Relaxed point defects in OsTeS (P213)

Each is one defect in a periodic cell, named by the atoms that it adds and removes. Nearby atoms may have rearranged, and its site needn't be the most stable one. Unless it was free, the lattice is the bulk crystal's, which may come from another functional.

One Os vacancy (Os15S16Te16, charge +2), loosely relaxed in r2SCAN+rVV10:
47
Lattice="6.0381 -6.0381 -6.0381 6.0381 6.0381 -6.0381 6.0381 -6.0381 6.0381" pbc="T T T"
Te 12.81 -0.76 -9.828
Te 9.8 -2.265 -8.314
Te 14.356 -5.285 -6.782
Te 8.319 0.715 -6.759
S 6.857 3.574 -6.79
S 12.79 -2.295 -6.742
Os 12.003 -0.092 -6.142
Os 8.951 -2.948 -5.961
Te 11.328 -3.771 -5.291
S 9.784 -0.734 -5.334
S 15.684 -6.79 -5.248
Te 12.798 -6.77 -3.767
Te 6.785 -0.766 -3.772
Te 12.818 -0.75 -3.77
S 8.354 -3.734 -3.733
S 14.399 -3.736 -3.727
S 8.362 2.302 -3.725
Os 9.124 -5.948 -3.144
Os 15.164 -5.932 -3.1
Os 9.166 0.104 -3.112
Os 6.118 -3.134 -2.945
Os 12.174 -3.108 -2.905
Os 6.128 2.934 -2.943
Te 9.793 -8.293 -2.27
S 5.314 -5.314 -2.3
S 11.359 -5.316 -2.307
Te 3.771 -2.261 -2.285
Te 9.814 -2.248 -2.262
S 5.335 0.72 -2.32
Te 8.314 -5.279 -0.764
Te 2.255 0.74 -0.759
S 12.768 -8.357 -0.706
S 6.746 -2.283 -0.73
Os 11.987 -6.147 -0.087
Os 5.944 -0.078 -0.1
Os 8.983 -8.969 0.097
Os 2.951 -2.929 0.091
Os 8.972 -2.909 0.096
Te 11.339 -9.862 0.729
S 9.76 -6.765 0.7
Te 5.319 -3.766 0.713
Te 11.339 -3.751 0.733
S 3.746 -0.748 0.706
S 8.352 -3.731 2.314
Os 9.13 -5.934 2.933
Os 6.118 -3.099 3.1
S 5.303 -5.22 3.604

One Os vacancy (Os15S16Te16, charge +4), loosely relaxed in r2SCAN+rVV10:
47
Lattice="6.0381 -6.0381 -6.0381 6.0381 6.0381 -6.0381 6.0381 -6.0381 6.0381" pbc="T T T"
Te 12.803 -0.756 -9.822
Os 9.176 0.106 -9.168
Te 9.814 -2.275 -8.305
Te 14.337 -5.267 -6.801
Te 8.317 0.69 -6.758
S 6.895 3.507 -6.818
S 12.789 -2.291 -6.737
Os 12.003 -0.091 -6.14
Os 8.934 -2.945 -5.956
Te 11.323 -3.772 -5.297
S 9.793 -0.742 -5.338
Te 5.324 2.274 -5.294
S 15.529 -6.833 -5.189
Te 12.773 -6.761 -3.753
Te 6.789 -0.764 -3.777
S 8.355 -3.735 -3.735
S 14.399 -3.724 -3.734
S 8.372 2.312 -3.728
Os 9.116 -5.943 -3.144
Os 9.175 0.114 -3.12
Os 12.167 -9.135 -2.935
Os 6.122 -3.143 -2.946
Os 12.179 -3.11 -2.907
Os 6.142 2.936 -2.943
Te 9.794 -8.289 -2.268
S 5.321 -5.293 -2.256
S 11.357 -5.311 -2.311
Te 3.778 -2.254 -2.297
Te 9.819 -2.239 -2.273
S 5.336 0.712 -2.317
Te 8.318 -5.276 -0.759
Te 2.255 0.723 -0.78
S 12.771 -8.363 -0.709
S 6.738 -2.281 -0.737
Os 11.986 -6.154 -0.095
Os 5.931 -0.08 -0.106
Os 8.976 -8.976 0.094
Os 2.955 -2.912 0.092
Os 9 -2.874 0.119
Te 11.318 -9.846 0.743
S 9.757 -6.757 0.69
Te 5.329 -3.769 0.711
S 3.745 -0.753 0.71
Te 6.786 -6.784 2.275
S 8.366 -3.731 2.323
Os 9.14 -5.931 2.926
S 5.308 -5.201 3.586

One Os vacancy (Os15S16Te16, charge -2), loosely relaxed in r2SCAN+rVV10:
47
Lattice="6.0381 -6.0381 -6.0381 6.0381 6.0381 -6.0381 6.0381 -6.0381 6.0381" pbc="T T T"
Te 12.802 -0.764 -9.896
Os 12.17 -3.112 -8.962
Te 9.81 -2.255 -8.307
Te 14.379 -5.295 -6.765
S 12.782 -2.291 -6.755
Te 8.32 0.746 -6.777
S 6.791 3.682 -6.76
Os 12.006 -0.086 -6.134
Os 8.997 -2.942 -5.951
Os 8.988 3.082 -5.951
S 15.739 -6.78 -5.274
Te 11.332 -3.775 -5.298
S 9.768 -0.724 -5.336
Te 5.319 2.294 -5.313
Te 12.812 -6.786 -3.763
Te 6.782 -0.768 -3.772
S 8.349 -3.757 -3.74
S 14.39 -3.737 -3.726
Te 12.802 -0.737 -3.743
S 8.355 2.292 -3.725
Os 9.126 -5.955 -3.1
Os 15.151 -5.939 -3.097
Os 9.137 0.092 -3.124
Os 6.117 -3.107 -2.944
Os 12.16 -3.126 -2.932
Te 9.811 -8.297 -2.27
S 5.351 -5.337 -2.331
S 11.366 -5.315 -2.313
Te 3.771 -2.258 -2.272
Te 9.808 -2.255 -2.268
S 5.327 0.721 -2.317
Te 8.314 -5.284 -0.757
Te 2.201 0.747 -0.752
S 12.756 -8.353 -0.692
S 6.749 -2.29 -0.715
Os 11.998 -6.126 -0.086
Os 5.961 -0.084 -0.093
Os 8.984 -8.963 0.099
Os 8.961 -2.932 0.085
Te 11.337 -9.893 0.719
S 9.771 -6.76 0.704
Te 5.308 -3.77 0.729
S 3.716 -0.711 0.679
S 8.356 -3.737 2.307
Os 9.146 -5.936 2.927
Os 6.13 -3.1 3.076
S 5.319 -5.269 3.666

One Os vacancy (Os15S16Te16, charge +3, atomic moments summing to 0.8 μB), loosely relaxed in r2SCAN+rVV10:
47
Lattice="6.0381 -6.0381 -6.0381 6.0381 6.0381 -6.0381 6.0381 -6.0381 6.0381" pbc="T T T"
Te 12.813 -0.755 -9.824
Os 9.149 0.108 -9.146
Te 9.803 -2.272 -8.307
Te 14.346 -5.278 -6.787
Te 8.322 0.702 -6.753
S 6.881 3.533 -6.805
S 12.789 -2.295 -6.739
Os 12.001 -0.095 -6.142
Os 8.935 -2.951 -5.956
Te 11.324 -3.772 -5.293
S 9.788 -0.741 -5.332
Te 5.307 2.282 -5.3
S 15.608 -6.812 -5.224
Te 12.786 -6.76 -3.762
Te 6.789 -0.764 -3.773
S 8.353 -3.733 -3.729
S 14.399 -3.73 -3.726
S 8.365 2.307 -3.722
Os 9.125 -5.943 -3.144
Os 9.175 0.111 -3.111
Os 6.117 -3.136 -2.95
Os 12.158 -9.132 -2.941
Os 12.178 -3.107 -2.906
Os 6.132 2.938 -2.944
Te 9.791 -8.289 -2.266
S 5.323 -5.306 -2.284
S 11.358 -5.312 -2.307
Te 3.774 -2.255 -2.289
Te 9.818 -2.244 -2.264
S 5.337 0.72 -2.321
Te 8.315 -5.282 -0.762
Te 2.259 0.728 -0.776
S 12.767 -8.36 -0.71
S 6.74 -2.28 -0.733
Os 11.989 -6.151 -0.09
Os 5.935 -0.079 -0.107
Os 8.98 -8.974 0.099
Os 2.953 -2.918 0.097
Os 8.981 -2.903 0.101
Te 11.328 -9.858 0.735
S 9.761 -6.763 0.695
Te 5.325 -3.77 0.707
S 3.748 -0.752 0.711
Te 6.785 -6.785 2.269
S 8.355 -3.728 2.315
Os 9.137 -5.931 2.927
S 5.308 -5.204 3.589

One Os vacancy (Os15S16Te16, charge +1, atomic moments summing to 0.9 μB), loosely relaxed in r2SCAN+rVV10:
47
Lattice="6.0381 -6.0381 -6.0381 6.0381 6.0381 -6.0381 6.0381 -6.0381 6.0381" pbc="T T T"
Te 12.808 -0.761 -9.856
Te 9.803 -2.261 -8.311
Te 14.36 -5.291 -6.781
Te 8.322 0.718 -6.765
S 6.854 3.581 -6.789
S 12.791 -2.295 -6.746
Os 12.004 -0.094 -6.137
Os 8.958 -2.943 -5.961
S 15.696 -6.78 -5.262
Te 11.327 -3.77 -5.291
S 9.781 -0.728 -5.333
Te 5.3 2.291 -5.299
Te 12.803 -6.767 -3.764
Te 6.781 -0.77 -3.77
Te 12.805 -0.737 -3.757
S 8.358 -3.743 -3.732
S 14.4 -3.733 -3.727
S 8.36 2.299 -3.725
Os 9.131 -5.948 -3.13
Os 15.16 -5.933 -3.099
Os 9.151 0.101 -3.119
Os 6.124 -3.132 -2.945
Os 12.173 -3.106 -2.906
Os 6.129 2.929 -2.934
Te 9.797 -8.293 -2.272
S 5.332 -5.332 -2.311
S 11.357 -5.314 -2.309
Te 3.776 -2.259 -2.286
Te 9.812 -2.246 -2.263
S 5.33 0.719 -2.319
Te 8.314 -5.284 -0.762
Te 2.238 0.747 -0.759
S 12.764 -8.36 -0.706
S 6.742 -2.283 -0.725
Os 11.989 -6.142 -0.084
Os 5.946 -0.077 -0.097
Os 8.984 -8.974 0.094
Os 2.95 -2.928 0.087
Os 8.97 -2.919 0.093
Te 11.344 -9.866 0.725
S 9.757 -6.766 0.701
Te 5.316 -3.772 0.719
S 3.741 -0.739 0.702
S 8.352 -3.73 2.313
Os 9.13 -5.934 2.932
Os 6.124 -3.092 3.091
S 5.302 -5.232 3.631

One Os vacancy (Os15S16Te16, charge +5, atomic moments summing to 0.9 μB), loosely relaxed in r2SCAN+rVV10:
47
Lattice="6.0381 -6.0381 -6.0381 6.0381 6.0381 -6.0381 6.0381 -6.0381 6.0381" pbc="T T T"
Te 12.808 -0.766 -9.81
Os 9.181 0.107 -9.172
Te 9.818 -2.277 -8.306
Te 8.319 0.687 -6.756
S 6.898 3.469 -6.826
S 12.791 -2.291 -6.737
Os 11.996 -0.095 -6.145
Os 8.933 -2.944 -5.952
Os 15.016 -2.949 -5.942
Te 11.328 -3.77 -5.293
S 9.795 -0.743 -5.335
Te 5.312 2.261 -5.286
S 15.517 -6.84 -5.188
Te 12.769 -6.751 -3.758
Te 6.793 -0.766 -3.777
S 8.364 -3.734 -3.721
S 14.402 -3.724 -3.732
S 8.37 2.31 -3.726
Os 9.119 -5.942 -3.141
Os 9.178 0.116 -3.123
Os 12.166 -9.13 -2.935
Os 6.135 -3.151 -2.94
Os 12.185 -3.108 -2.888
Os 6.144 2.931 -2.94
Te 9.79 -8.291 -2.268
S 5.319 -5.298 -2.259
S 11.35 -5.311 -2.311
Te 3.779 -2.253 -2.298
Te 9.818 -2.235 -2.27
S 5.338 0.708 -2.321
Te 8.314 -5.28 -0.755
Te 2.281 0.742 -0.791
Te 8.295 0.762 -0.765
S 12.785 -8.358 -0.724
S 6.732 -2.278 -0.733
Os 11.985 -6.162 -0.093
Os 5.922 -0.078 -0.108
Os 2.941 -2.893 0.093
Os 8.995 -2.876 0.115
S 9.755 -6.759 0.684
Te 5.326 -3.772 0.708
S 3.749 -0.736 0.718
Te 11.316 -9.807 0.755
Te 6.781 -6.781 2.271
S 8.359 -3.729 2.317
Os 9.139 -5.932 2.914
S 5.301 -5.197 3.568

One Te vacancy (Os16S16Te15, charge +2), loosely relaxed in r2SCAN+rVV10:
47
Lattice="6.0381 -6.0381 -6.0381 6.0381 6.0381 -6.0381 6.0381 -6.0381 6.0381" pbc="T T T"
Te 12.815 -0.768 -9.813
Te 9.812 -2.255 -8.294
S 12.78 -2.299 -6.75
Te 8.29 0.752 -6.798
S 6.74 -2.302 -6.736
Os 11.988 -0.107 -6.147
Os 8.968 3.098 -5.926
Os 8.967 -2.941 -5.839
Te 11.351 -3.796 -5.277
S 9.78 -0.709 -5.337
Te 12.817 -6.817 -3.789
S 8.279 -3.804 -3.801
S 14.364 -3.74 -3.751
Te 12.831 -0.786 -3.785
Te 6.799 -0.737 -3.788
S 8.33 2.291 -3.716
Os 9.118 0.208 -3.179
Os 15.155 -5.92 -3.123
Os 9.142 -5.84 -3.109
Os 12.279 -3.173 -2.946
Os 6.23 -3.129 -2.943
Os 6.145 2.915 -2.921
Te 9.819 -8.281 -2.264
S 5.334 -5.318 -2.323
S 11.379 -5.317 -2.299
Te 3.786 -2.258 -2.264
S 5.329 0.713 -2.318
S 11.351 0.676 -2.323
Te 2.267 0.751 -0.761
Te 8.297 0.767 -0.777
Te 8.297 -5.268 -0.727
S 6.746 -2.284 -0.706
S 12.745 -2.311 -0.725
Os 11.977 -6.147 -0.097
Os 5.941 -0.096 -0.111
Os 11.982 -0.101 -0.106
Os 8.967 -8.965 0.11
Os 8.921 -2.952 0.203
Te 11.316 -9.823 0.738
S 9.757 -6.764 0.7
Te 5.283 -3.796 0.738
S 3.721 -0.718 0.704
S 9.749 -0.738 0.653
Te 11.31 -3.789 0.759
S 8.365 -3.766 2.283
Os 9.143 -5.925 2.915
Os 6.145 -3.131 3.095

One Te vacancy (Os16S16Te15, charge -2), loosely relaxed in r2SCAN+rVV10:
47
Lattice="6.0381 -6.0381 -6.0381 6.0381 6.0381 -6.0381 6.0381 -6.0381 6.0381" pbc="T T T"
Te 9.809 -2.259 -8.31
Te 8.298 -5.27 -6.792
S 12.778 -2.308 -6.754
Te 8.31 0.751 -6.796
S 6.744 -2.305 -6.743
Os 12.003 -0.1 -6.134
Os 8.968 -2.927 -5.967
Os 15.004 -2.943 -5.944
Te 5.289 -3.79 -5.278
Te 11.31 -3.78 -5.275
S 9.774 -0.747 -5.292
Te 6.798 -6.796 -3.777
Te 12.809 -6.801 -3.766
Te 6.803 -0.776 -3.77
Te 12.801 -0.79 -3.772
S 8.427 -3.657 -3.662
S 14.335 -3.742 -3.733
S 8.347 2.259 -3.728
Os 9.149 -5.962 -3.113
Os 15.17 -5.941 -3.124
Os 9.126 0.127 -3.137
Os 6.107 -3.111 -2.93
Os 12.192 -3.143 -2.944
Os 6.13 2.918 -2.948
Te 9.812 -8.292 -2.261
S 5.329 -5.312 -2.317
S 11.342 -5.272 -2.295
Te 3.77 -2.253 -2.274
S 5.325 0.718 -2.323
S 11.345 0.685 -2.313
Te 8.308 -5.266 -0.773
Te 8.317 0.73 -0.772
S 6.791 -2.282 -0.733
S 12.773 -2.292 -0.735
Os 11.996 -6.136 -0.081
Os 5.957 -0.086 -0.091
Os 11.991 -0.099 -0.092
Os 2.936 -2.933 0.086
Os 8.95 -2.948 0.112
S 9.754 -6.767 0.699
Te 5.29 -3.783 0.746
Te 11.309 -3.774 0.715
S 9.767 -0.752 0.694
S 3.723 -0.729 0.709
S 8.356 -3.739 2.253
Os 9.124 -5.935 2.915
Os 6.121 -3.127 3.107

One Te vacancy (Os16S16Te15, charge +1, atomic moments summing to 0.9 μB), relaxed in r2SCAN+rVV10:
47
Lattice="6.0381 -6.0381 -6.0381 6.0381 6.0381 -6.0381 6.0381 -6.0381 6.0381" pbc="T T T"
Te 12.828 -0.753 -9.812
Te 9.81 -2.257 -8.3
Te 8.307 -5.277 -6.791
S 12.784 -2.302 -6.756
Te 8.291 0.755 -6.797
S 6.745 -2.307 -6.736
Os 11.996 -0.103 -6.142
Os 8.982 -2.925 -5.9
Os 15.008 -2.934 -5.936
Os 8.972 3.097 -5.933
Te 5.288 -3.786 -5.287
Te 11.341 -3.788 -5.285
S 9.776 -0.712 -5.334
Te 12.82 -6.813 -3.784
S 14.361 -3.742 -3.753
Te 12.824 -0.786 -3.783
Te 6.791 -0.746 -3.78
S 8.336 -3.749 -3.745
S 8.327 2.287 -3.717
Os 9.114 0.202 -3.185
Os 9.156 -5.9 -3.097
Os 15.159 -5.929 -3.118
Os 12.271 -3.175 -2.953
Os 6.17 -3.108 -2.928
Os 6.135 2.922 -2.93
Te 9.818 -8.291 -2.264
S 5.333 -5.311 -2.322
S 11.382 -5.316 -2.303
Te 3.774 -2.261 -2.265
S 5.325 0.72 -2.319
S 11.348 0.676 -2.323
Te 8.299 0.76 -0.779
Te 8.303 -5.276 -0.742
S 6.746 -2.288 -0.703
S 12.738 -2.308 -0.727
Os 11.982 -6.145 -0.089
Os 5.943 -0.092 -0.106
Os 11.985 -0.1 -0.105
Os 8.915 -2.958 0.195
S 9.755 -6.769 0.701
Te 5.284 -3.794 0.74
S 3.72 -0.721 0.71
S 9.754 -0.742 0.651
Te 11.309 -3.79 0.752
S 8.364 -3.771 2.279
Os 9.138 -5.934 2.916
Os 6.138 -3.123 3.095

One Te vacancy (Os16S16Te15, charge -1, atomic moments summing to 0.7 μB), loosely relaxed in r2SCAN+rVV10:
47
Lattice="6.0381 -6.0381 -6.0381 6.0381 6.0381 -6.0381 6.0381 -6.0381 6.0381" pbc="T T T"
Te 9.809 -2.256 -8.309
Te 8.303 -5.265 -6.786
S 12.781 -2.305 -6.757
Te 8.305 0.749 -6.796
S 6.747 -2.309 -6.742
Os 12 -0.099 -6.14
Os 8.973 -2.915 -5.955
Os 15.005 -2.941 -5.938
Os 8.966 3.099 -5.94
Te 5.294 -3.788 -5.276
Te 11.316 -3.782 -5.288
S 9.77 -0.734 -5.316
Te 6.801 -6.79 -3.777
Te 12.813 -6.807 -3.772
Te 6.79 -0.769 -3.773
Te 12.811 -0.783 -3.779
S 14.332 -3.734 -3.736
S 8.343 2.255 -3.72
S 8.457 -3.634 -3.629
Os 9.158 -5.956 -3.108
Os 15.165 -5.931 -3.129
Os 9.119 0.135 -3.146
Os 12.2 -3.147 -2.953
Os 6.115 -3.109 -2.921
Os 6.135 2.917 -2.945
Te 9.814 -8.295 -2.262
S 5.333 -5.31 -2.323
S 11.359 -5.299 -2.306
Te 3.768 -2.258 -2.27
S 5.323 0.719 -2.321
S 11.343 0.681 -2.318
Te 8.309 -5.277 -0.766
Te 8.307 0.744 -0.769
S 6.762 -2.29 -0.72
S 12.754 -2.3 -0.733
Os 11.993 -6.142 -0.088
Os 5.951 -0.091 -0.095
Os 11.991 -0.099 -0.098
Os 8.942 -2.955 0.126
S 9.754 -6.769 0.702
Te 5.286 -3.787 0.739
Te 11.312 -3.786 0.729
S 3.719 -0.728 0.712
S 9.761 -0.749 0.673
S 8.365 -3.747 2.255
Os 9.127 -5.934 2.916
Os 6.129 -3.13 3.098

One S vacancy (Os16S15Te16, charge +2), loosely relaxed in r2SCAN+rVV10:
47
Lattice="6.0381 -6.0381 -6.0381 6.0381 6.0381 -6.0381 6.0381 -6.0381 6.0381" pbc="T T T"
Te 9.822 -2.247 -8.325
Te 8.306 0.77 -6.79
Te 8.309 -5.254 -6.749
S 12.785 -2.296 -6.741
Os 12.003 -0.095 -6.135
Os 8.971 -2.84 -6.015
S 9.789 -0.698 -5.375
Te 5.326 -3.783 -5.276
Te 11.296 -3.775 -5.317
Te 6.816 -6.77 -3.774
Te 12.833 -6.801 -3.777
Te 6.767 -0.803 -3.767
Te 12.824 -0.767 -3.771
S 14.382 -3.747 -3.735
S 8.34 2.285 -3.736
Os 9.233 -6.027 -3.117
Os 15.185 -5.947 -3.111
Os 9.139 0.043 -3.143
Os 3.118 0.102 -3.108
Os 6.046 -3.121 -2.851
Os 12.12 -3.149 -2.942
Os 6.119 2.914 -2.922
Te 9.805 -8.332 -2.258
S 11.397 -5.372 -2.299
S 5.315 -5.313 -2.284
Te 9.795 -2.28 -2.286
Te 3.753 -2.241 -2.262
S 5.335 0.728 -2.311
Te 8.324 -5.313 -0.784
Te 8.314 0.75 -0.756
S 12.784 -8.307 -0.73
S 6.707 -2.284 -0.689
S 12.776 -2.3 -0.703
Os 12.001 -6.138 -0.088
Os 5.955 -0.092 -0.096
Os 12.005 -0.087 -0.09
Os 8.974 -8.962 0.089
Os 2.935 -2.924 0.082
Os 8.941 -2.947 0.055
S 9.772 -6.764 0.708
Te 11.324 -3.78 0.742
S 3.757 -0.741 0.707
S 9.759 -0.722 0.699
Te 5.291 -3.785 0.756
S 8.337 -3.737 2.303
Os 6.123 -3.12 3.109
S 5.341 -5.331 3.719

One S vacancy (Os16S15Te16, charge +1, atomic moments summing to 0.9 μB), loosely relaxed in r2SCAN+rVV10:
47
Lattice="6.0381 -6.0381 -6.0381 6.0381 6.0381 -6.0381 6.0381 -6.0381 6.0381" pbc="T T T"
Te 9.815 -2.25 -8.313
Te 8.305 0.771 -6.792
Te 8.312 -5.252 -6.747
S 12.792 -2.297 -6.743
Os 12.004 -0.095 -6.129
Os 8.989 -2.844 -5.99
S 9.787 -0.695 -5.367
Te 5.328 -3.781 -5.268
Te 11.319 -3.774 -5.307
Te 6.82 -6.764 -3.773
Te 12.838 -6.803 -3.778
Te 6.771 -0.78 -3.764
Te 12.816 -0.771 -3.76
S 14.386 -3.738 -3.734
S 8.337 2.291 -3.734
Os 9.127 0.075 -3.152
Os 9.229 -6 -3.102
Os 15.186 -5.942 -3.111
Os 3.111 0.097 -3.097
Os 12.15 -3.153 -2.948
Os 6.119 2.928 -2.927
Os 6.075 -3.107 -2.848
Te 9.658 -2.41 -2.425
Te 9.807 -8.32 -2.263
S 11.403 -5.36 -2.301
S 5.323 -5.313 -2.287
Te 3.765 -2.249 -2.261
S 5.331 0.736 -2.31
S 11.358 0.697 -2.315
Te 8.325 -5.302 -0.763
Te 8.327 0.742 -0.765
S 12.787 -8.311 -0.72
S 6.718 -2.285 -0.681
S 12.763 -2.294 -0.723
Os 12 -6.135 -0.087
Os 5.961 -0.09 -0.096
Os 12.006 -0.086 -0.087
Os 8.985 -8.967 0.088
Os 8.942 -2.954 0.085
Os 2.933 -2.924 0.09
S 9.772 -6.767 0.714
Te 11.322 -3.772 0.736
S 3.755 -0.732 0.712
S 9.765 -0.74 0.686
Te 5.287 -3.786 0.76
S 8.351 -3.739 2.305
Os 6.126 -3.118 3.112

One interstitial Os atom (Os17S16Te16, charge +2), loosely relaxed in r2SCAN+rVV10:
49
Lattice="6.0381 -6.0381 -6.0381 6.0381 6.0381 -6.0381 6.0381 -6.0381 6.0381" pbc="T T T"
Te 12.817 -0.752 -9.796
Os 12.159 -3.087 -8.95
S 11.352 0.708 -8.352
Te 9.816 -2.254 -8.318
Te 8.079 1.07 -7.037
S 6.876 -2.614 -6.831
S 12.81 -2.289 -6.754
Os 12.002 -0.108 -6.126
Os 9.095 -3.096 -5.917
Os 7.979 -0.945 -5.648
S 9.787 -6.757 -5.29
Te 5.263 -3.797 -5.249
Te 11.432 -3.823 -5.246
S 10.098 -0.905 -5.167
Te 12.832 -6.83 -3.767
S 14.399 -3.713 -3.776
S 8.342 2.304 -3.753
S 8.364 -3.793 -3.705
Te 6.593 -0.706 -3.642
Os 15.16 -5.929 -3.168
Os 9.118 0.056 -3.195
Os 9.138 -5.949 -3.114
Os 6.096 -3.125 -2.911
Os 12.167 -3.109 -2.909
Te 9.809 -8.31 -2.289
S 11.293 -5.283 -2.332
Te 9.782 -2.271 -2.259
Te 3.762 -2.239 -2.267
S 11.36 0.7 -2.312
S 5.24 0.823 -2.187
Te 8.293 -5.25 -0.765
Te 8.304 0.773 -0.776
S 6.718 -2.313 -0.694
S 12.753 -2.239 -0.698
Te 2.282 0.642 -0.732
Os 11.74 -5.922 -0.082
Os 5.959 -0.093 -0.054
Os 11.968 -0.09 -0.079
Os 8.994 -8.936 0.072
Os 2.931 -2.856 0.087
Os 8.942 -2.899 0.092
S 9.705 -6.711 0.733
Te 5.252 -3.786 0.721
S 9.748 -0.713 0.688
Te 11.272 -3.661 0.794
Te 6.821 -6.804 2.285
S 8.34 -3.743 2.311
Os 9.115 -5.934 2.942
Os 6.117 -3.156 3.093

One interstitial Os atom (Os17S16Te16, charge +4), loosely relaxed in r2SCAN+rVV10:
49
Lattice="6.0381 -6.0381 -6.0381 6.0381 6.0381 -6.0381 6.0381 -6.0381 6.0381" pbc="T T T"
Te 12.813 -0.764 -9.8
S 11.351 0.692 -8.36
Te 9.811 -2.251 -8.336
Te 8.096 1.095 -7.061
Te 14.361 -5.264 -6.785
S 6.847 -2.606 -6.825
S 12.8 -2.297 -6.763
Os 11.982 -0.109 -6.135
Os 9.045 -3.005 -5.917
Os 7.814 -0.892 -5.569
S 9.785 -6.747 -5.306
Te 11.422 -3.808 -5.274
Te 5.267 -3.803 -5.24
S 10.036 -0.876 -5.216
Te 12.826 -6.823 -3.77
S 14.412 -3.706 -3.78
S 8.364 -3.796 -3.7
S 8.349 2.308 -3.742
Te 6.715 -0.772 -3.39
Os 15.164 -5.924 -3.166
Os 9.144 0.054 -3.172
Os 9.136 -5.95 -3.126
Os 6.105 -3.158 -2.878
Os 12.192 -3.122 -2.913
Os 6.12 2.916 -2.919
S 11.28 -5.273 -2.395
Te 9.807 -8.315 -2.291
Te 9.809 -2.28 -2.259
Te 3.762 -2.239 -2.264
S 5.248 0.817 -2.245
Te 8.282 -5.253 -0.772
S 12.758 -2.234 -0.706
Te 2.287 0.668 -0.733
S 6.725 -2.337 -0.65
Os 11.74 -5.944 -0.197
Os 5.955 -0.099 -0.078
Os 11.974 -0.092 -0.083
Os 8.996 -8.937 0.075
Os 2.926 -2.854 0.087
Os 8.95 -2.908 0.093
S 9.708 -6.735 0.72
Te 5.244 -3.789 0.74
S 9.758 -0.718 0.696
Te 11.295 -3.674 0.767
Te 6.82 -6.794 2.279
S 8.352 -3.74 2.302
Os 9.14 -5.923 2.931
Os 6.124 -3.152 3.103
S 5.34 -5.337 3.731

One interstitial Os atom (Os17S16Te16, charge +3, atomic moments summing to 0.9 μB), loosely relaxed in r2SCAN+rVV10:
49
Lattice="6.0381 -6.0381 -6.0381 6.0381 6.0381 -6.0381 6.0381 -6.0381 6.0381" pbc="T T T"
Te 12.813 -0.76 -9.801
Os 12.157 -3.107 -8.953
S 11.358 0.704 -8.359
Te 9.812 -2.252 -8.327
Te 8.094 1.095 -7.051
Te 14.347 -5.27 -6.801
S 6.865 -2.619 -6.825
S 12.807 -2.288 -6.76
Os 11.992 -0.106 -6.128
Os 9.077 -3.063 -5.92
Os 7.904 -0.915 -5.624
S 9.785 -6.753 -5.29
Te 11.434 -3.813 -5.261
Te 5.264 -3.802 -5.243
S 10.066 -0.879 -5.202
Te 12.828 -6.825 -3.762
S 14.41 -3.708 -3.776
S 8.368 -3.793 -3.707
S 8.346 2.304 -3.749
Te 6.637 -0.733 -3.536
Os 15.161 -5.925 -3.162
Os 9.125 0.05 -3.19
Os 9.132 -5.949 -3.111
Os 6.105 -3.136 -2.893
Os 12.184 -3.121 -2.909
S 11.281 -5.28 -2.357
Te 9.809 -8.315 -2.291
Te 9.793 -2.279 -2.261
Te 3.766 -2.237 -2.265
S 11.364 0.701 -2.313
S 5.243 0.818 -2.213
Te 8.29 -5.251 -0.763
S 6.721 -2.32 -0.673
S 12.753 -2.237 -0.703
Te 2.283 0.65 -0.728
Os 11.751 -5.944 -0.131
Os 5.953 -0.095 -0.063
Os 11.967 -0.094 -0.084
Os 8.993 -8.94 0.073
Os 8.945 -2.901 0.093
Os 2.927 -2.848 0.086
S 9.706 -6.725 0.726
Te 5.25 -3.78 0.731
S 9.749 -0.714 0.695
Te 11.283 -3.668 0.779
Te 6.82 -6.8 2.285
S 8.348 -3.742 2.307
Os 9.125 -5.929 2.941
Os 6.124 -3.154 3.099

One interstitial Te atom (Os16S16Te17, charge +2), loosely relaxed in r2SCAN+rVV10:
49
Lattice="6.0381 -6.0381 -6.0381 6.0381 6.0381 -6.0381 6.0381 -6.0381 6.0381" pbc="T T T"
Te 12.898 -0.838 -9.77
Os 9.202 0.081 -9.154
Te 9.924 -2.27 -8.354
S 11.407 0.665 -8.275
Te 14.365 -5.316 -6.758
Te 8.353 0.755 -6.76
S 12.835 -2.322 -6.728
S 6.791 3.693 -6.713
Os 12.036 -0.146 -6.104
Os 9.031 -2.936 -5.983
Os 15.031 -2.989 -5.906
Os 8.986 3.084 -5.908
S 6.811 -2.312 -5.522
Te 11.391 -3.796 -5.264
S 9.81 -0.738 -5.31
Te 5.33 2.236 -5.243
Te 5.089 -4.045 -5.051
Te 12.881 -6.814 -3.857
S 14.383 -3.77 -3.676
Te 12.854 -0.8 -3.741
S 8.392 2.255 -3.691
Te 8.405 -3.83 -3.607
Te 6.742 -0.665 -3.536
Os 3.113 0.072 -3.075
Os 9.162 0.086 -3.064
Os 9.243 -6.099 -3.035
Os 12.213 -3.15 -2.89
Os 6.18 2.892 -2.895
Os 6.05 -3.137 -2.774
S 11.434 -5.381 -2.27
Te 9.876 -8.418 -2.215
Te 3.725 -2.271 -2.206
S 5.282 0.759 -2.205
Te 9.927 -2.199 -2.145
S 13.196 -8.108 -1.426
Te 8.38 -5.365 -0.69
S 6.771 -2.333 -0.657
Te 2.286 0.721 -0.729
Os 5.965 -0.102 -0.056
Os 12.019 -6.139 -0.023
Os 12.031 -0.167 -0.049
Os 9.023 -2.986 0.149
Te 5.296 -3.839 0.718
S 9.786 -0.791 0.733
S 9.794 -6.811 0.775
S 3.757 -0.771 0.752
S 8.401 -3.807 2.286
Os 6.174 -3.206 3.032
S 5.373 -5.362 3.743
